Relaxed surfaces of RhZnSb (Fm-3m)

Miller indices refer to the conventional cell with roughly a = 12.1 Å. A slab's termination, or an adsorbate's site, needn't be the most stable one. Unless it was free, the lattice is the bulk crystal's, which may come from another functional.

A (110) slab (16 Rh, 16 Sb and 16 Zn atoms), relaxed in RPBE with the first 24 atoms held:
48
Lattice="8.7429 0 0 0 12.3644 0 0 0 20.9899" pbc="T T F"
Rh 0 1.528 9.331
Sb 2.093 6.182 9.263
Sb 6.65 6.182 9.263
Rh 0 10.837 9.331
Sb 2.278 0 9.448
Sb 6.464 0 9.448
Zn 2.186 3.091 9.356
Zn 6.557 3.091 9.356
Rh 4.371 4.654 9.381
Rh 4.371 7.71 9.381
Zn 2.186 9.273 9.356
Zn 6.557 9.273 9.356
Zn 0 0 11.541
Zn 4.371 0 11.541
Sb 4.371 2.96 11.541
Sb 0 3.091 11.541
Rh 2.211 4.654 11.541
Rh 6.532 4.654 11.541
Zn 0 6.182 11.541
Zn 4.371 6.182 11.541
Rh 2.211 7.71 11.541
Rh 6.532 7.71 11.541
Sb 0 9.273 11.541
Sb 4.371 9.404 11.541
Zn 0 0 6.974
Zn 4.371 0 6.965
Sb 0 3.118 7.073
Sb 4.371 3.095 7.08
Sb 0 9.246 7.073
Sb 4.371 9.27 7.08
Zn 4.371 6.182 7.163
Rh 2.194 1.532 7.334
Rh 6.549 1.532 7.334
Rh 2.194 10.832 7.334
Rh 6.549 10.832 7.334
Zn 0 6.182 7.448
Rh 0 1.469 13.597
Rh 4.371 4.61 13.566
Rh 4.371 7.754 13.566
Rh 0 10.895 13.597
Sb 2.201 0 13.798
Sb 6.542 0 13.798
Zn 2.116 3.043 13.766
Zn 6.627 3.043 13.766
Zn 2.116 9.321 13.766
Zn 6.627 9.321 13.766
Sb 2.226 6.182 13.932
Sb 6.517 6.182 13.932

A (110) slab (16 Rh, 16 Sb and 16 Zn atoms), relaxed in RPBE with the first 24 atoms held:
48
Lattice="8.7429 0 0 0 12.3644 0 0 0 20.9899" pbc="T T F"
Zn 0 0 5.724
Zn 4.371 0 5.715
Sb 0 3.118 5.823
Sb 4.371 3.095 5.83
Sb 0 9.246 5.823
Sb 4.371 9.27 5.83
Zn 4.371 6.182 5.913
Rh 2.194 1.532 6.084
Rh 6.549 1.532 6.084
Rh 2.194 10.832 6.084
Rh 6.549 10.832 6.084
Zn 0 6.182 6.198
Sb 2.093 6.182 8.013
Sb 6.65 6.182 8.013
Rh 0 1.528 8.081
Zn 2.186 3.091 8.106
Zn 6.557 3.091 8.106
Rh 4.371 4.654 8.131
Rh 4.371 7.71 8.131
Zn 2.186 9.273 8.106
Zn 6.557 9.273 8.106
Rh 0 10.837 8.081
Sb 2.278 0 8.198
Sb 6.464 0 8.198
Zn 0 0 10.242
Rh 2.184 4.675 10.234
Rh 6.559 4.675 10.234
Rh 2.184 7.689 10.234
Rh 6.559 7.689 10.234
Sb 4.371 2.956 10.299
Sb 0 3.106 10.269
Zn 4.371 6.182 10.276
Sb 0 9.258 10.269
Sb 4.371 9.408 10.299
Zn 0 6.182 10.507
Zn 4.371 0 10.942
Rh 0 1.483 12.319
Rh 4.371 4.621 12.291
Rh 4.371 7.743 12.291
Rh 0 10.882 12.319
Zn 2.114 3.047 12.486
Zn 6.629 3.047 12.486
Zn 2.114 9.317 12.486
Zn 6.629 9.317 12.486
Sb 2.163 0 12.648
Sb 6.58 0 12.648
Sb 2.227 6.182 12.676
Sb 6.516 6.182 12.676

A (110) slab with H added as an adsorbate (1 H, 16 Rh, 16 Sb and 16 Zn atoms), relaxed in RPBE with the first 24 atoms held:
49
Lattice="8.7429 0 0 0 12.3644 0 0 0 20.9899" pbc="T T F"
Zn 0 0 5.724
Zn 4.371 0 5.715
Sb 0 3.118 5.823
Sb 4.371 3.095 5.83
Sb 0 9.246 5.823
Sb 4.371 9.27 5.83
Zn 4.371 6.182 5.913
Rh 2.194 1.532 6.084
Rh 6.549 1.532 6.084
Rh 2.194 10.832 6.084
Rh 6.549 10.832 6.084
Zn 0 6.182 6.198
Sb 2.093 6.182 8.013
Sb 6.65 6.182 8.013
Rh 0 1.528 8.081
Zn 2.186 3.091 8.106
Zn 6.557 3.091 8.106
Rh 4.371 4.654 8.131
Rh 4.371 7.71 8.131
Zn 2.186 9.273 8.106
Zn 6.557 9.273 8.106
Rh 0 10.837 8.081
Sb 2.278 0 8.198
Sb 6.464 0 8.198
Rh 2.192 4.677 10.233
Rh 6.561 4.679 10.231
Rh 6.569 7.693 10.23
Zn 8.737 12.363 10.237
Sb 4.374 2.966 10.308
Sb 0.003 3.109 10.261
Zn 4.384 6.213 10.287
Rh 2.208 7.69 10.251
Sb 0.001 9.252 10.288
Sb 4.372 9.389 10.283
Zn 0.008 6.184 10.49
Zn 4.354 12.35 10.867
Rh 8.732 1.484 12.308
Rh 4.369 4.661 12.281
Rh 8.711 10.882 12.318
Rh 4.346 7.843 12.387
Zn 2.097 3.058 12.475
Zn 6.643 3.067 12.481
Zn 2.095 9.328 12.547
Sb 6.554 0.021 12.626
Zn 6.606 9.355 12.574
Sb 2.149 12.36 12.611
Sb 2.223 6.203 12.68
Sb 6.509 6.183 12.655
H 4.988 8.872 13.53

A (110) slab with H added as an adsorbate (1 H, 16 Rh, 16 Sb and 16 Zn atoms), relaxed in RPBE with the first 24 atoms held:
49
Lattice="8.7429 0 0 0 12.3644 0 0 0 20.9899" pbc="T T F"
Sb 2.226 6.182 5.807
Sb 6.517 6.182 5.807
Sb 2.201 0 5.942
Sb 6.542 0 5.942
Zn 2.116 3.043 5.974
Zn 6.627 3.043 5.974
Zn 2.116 9.321 5.974
Zn 6.627 9.321 5.974
Rh 0 1.469 6.143
Rh 0 10.895 6.143
Rh 4.371 4.61 6.174
Rh 4.371 7.754 6.174
Zn 0 0 8.198
Zn 4.371 0 8.198
Sb 4.371 2.96 8.198
Sb 0 3.091 8.198
Rh 2.211 4.654 8.198
Rh 6.532 4.654 8.198
Zn 0 6.182 8.198
Zn 4.371 6.182 8.198
Rh 2.211 7.71 8.198
Rh 6.532 7.71 8.198
Sb 0 9.273 8.198
Sb 4.371 9.404 8.198
Sb 2.247 0.001 10.25
Sb 6.485 0 10.256
Rh 0.021 1.547 10.392
Zn 2.155 3.153 10.442
Zn 6.602 3.178 10.4
Rh 4.36 4.61 10.37
Sb 2.133 6.184 10.418
Sb 6.601 6.184 10.424
Rh 4.36 7.755 10.372
Zn 2.155 9.213 10.442
Zn 6.601 9.189 10.399
Rh 0.021 10.82 10.39
Zn 0.006 6.162 12.183
Rh 2.163 1.474 12.448
Rh 6.533 1.559 12.35
Rh 6.535 10.803 12.351
Rh 2.162 10.891 12.448
Zn 4.369 6.176 12.563
Zn 8.675 -0.001 12.738
Sb 4.35 3.1 12.694
Sb 8.736 3.127 12.674
Sb 8.737 9.233 12.667
Sb 4.349 9.263 12.696
Zn 4.462 12.361 12.768
H 2.601 -0.001 13.415

A (110) slab with H added as an adsorbate (1 H, 16 Rh, 16 Sb and 16 Zn atoms), relaxed in RPBE with the first 24 atoms held:
49
Lattice="8.7429 0 0 0 12.3644 0 0 0 20.9899" pbc="T T F"
Sb 2.226 6.182 5.807
Sb 6.517 6.182 5.807
Sb 2.201 0 5.942
Sb 6.542 0 5.942
Zn 2.116 3.043 5.974
Zn 6.627 3.043 5.974
Zn 2.116 9.321 5.974
Zn 6.627 9.321 5.974
Rh 0 1.469 6.143
Rh 0 10.895 6.143
Rh 4.371 4.61 6.174
Rh 4.371 7.754 6.174
Zn 0 0 8.198
Zn 4.371 0 8.198
Sb 4.371 2.96 8.198
Sb 0 3.091 8.198
Rh 2.211 4.654 8.198
Rh 6.532 4.654 8.198
Zn 0 6.182 8.198
Zn 4.371 6.182 8.198
Rh 2.211 7.71 8.198
Rh 6.532 7.71 8.198
Sb 0 9.273 8.198
Sb 4.371 9.404 8.198
Sb 2.259 0.001 10.175
Sb 6.484 0.001 10.175
Rh 0 1.517 10.382
Zn 2.109 3.17 10.41
Zn 6.634 3.17 10.41
Rh 4.371 4.633 10.407
Sb 2.151 6.201 10.439
Sb 6.592 6.201 10.439
Rh 4.371 7.754 10.441
Zn 2.118 9.202 10.376
Zn 6.625 9.202 10.376
Rh 0 10.827 10.363
Zn 0 5.489 11.936
Rh 2.196 1.471 12.329
Rh 6.547 1.471 12.329
Rh 2.194 10.86 12.319
Rh 6.549 10.86 12.319
Sb 4.371 2.943 12.553
Zn 4.371 6.051 12.617
Sb 4.371 9.443 12.562
Sb 0 9.41 12.725
Zn 4.371 12.359 12.708
Sb 0 2.939 12.802
Zn 0 12.326 12.754
H 4.371 6.307 14.15

A (110) slab (16 Rh, 16 Sb and 16 Zn atoms), relaxed in RPBE with the first 24 atoms held:
48
Lattice="8.7429 0 0 0 12.3644 0 0 0 20.9899" pbc="T T F"
Sb 2.226 6.182 5.807
Sb 6.517 6.182 5.807
Sb 2.201 0 5.942
Sb 6.542 0 5.942
Zn 2.116 3.043 5.974
Zn 6.627 3.043 5.974
Zn 2.116 9.321 5.974
Zn 6.627 9.321 5.974
Rh 0 1.469 6.143
Rh 0 10.895 6.143
Rh 4.371 4.61 6.174
Rh 4.371 7.754 6.174
Zn 0 0 8.198
Zn 4.371 0 8.198
Sb 4.371 2.96 8.198
Sb 0 3.091 8.198
Rh 2.211 4.654 8.198
Rh 6.532 4.654 8.198
Zn 0 6.182 8.198
Zn 4.371 6.182 8.198
Rh 2.211 7.71 8.198
Rh 6.532 7.71 8.198
Sb 0 9.273 8.198
Sb 4.371 9.404 8.198
Sb 2.264 -0.001 10.245
Sb 6.479 -0.001 10.246
Rh 0.001 1.543 10.381
Zn 2.14 3.168 10.415
Zn 6.605 3.169 10.415
Rh 4.373 4.615 10.37
Sb 2.133 6.181 10.425
Sb 6.613 6.182 10.425
Rh 4.373 7.749 10.37
Zn 2.14 9.195 10.416
Zn 6.605 9.195 10.415
Rh 0.001 10.821 10.381
Zn 0.001 6.197 12.208
Rh 2.191 1.524 12.368
Rh 6.557 1.526 12.369
Rh 2.191 10.84 12.369
Rh 6.556 10.839 12.369
Zn 4.373 6.181 12.567
Zn 0.001 0.001 12.738
Zn 4.373 0 12.726
Sb 0.002 3.127 12.658
Sb 4.374 3.063 12.666
Sb 0.002 9.238 12.66
Sb 4.374 9.301 12.664
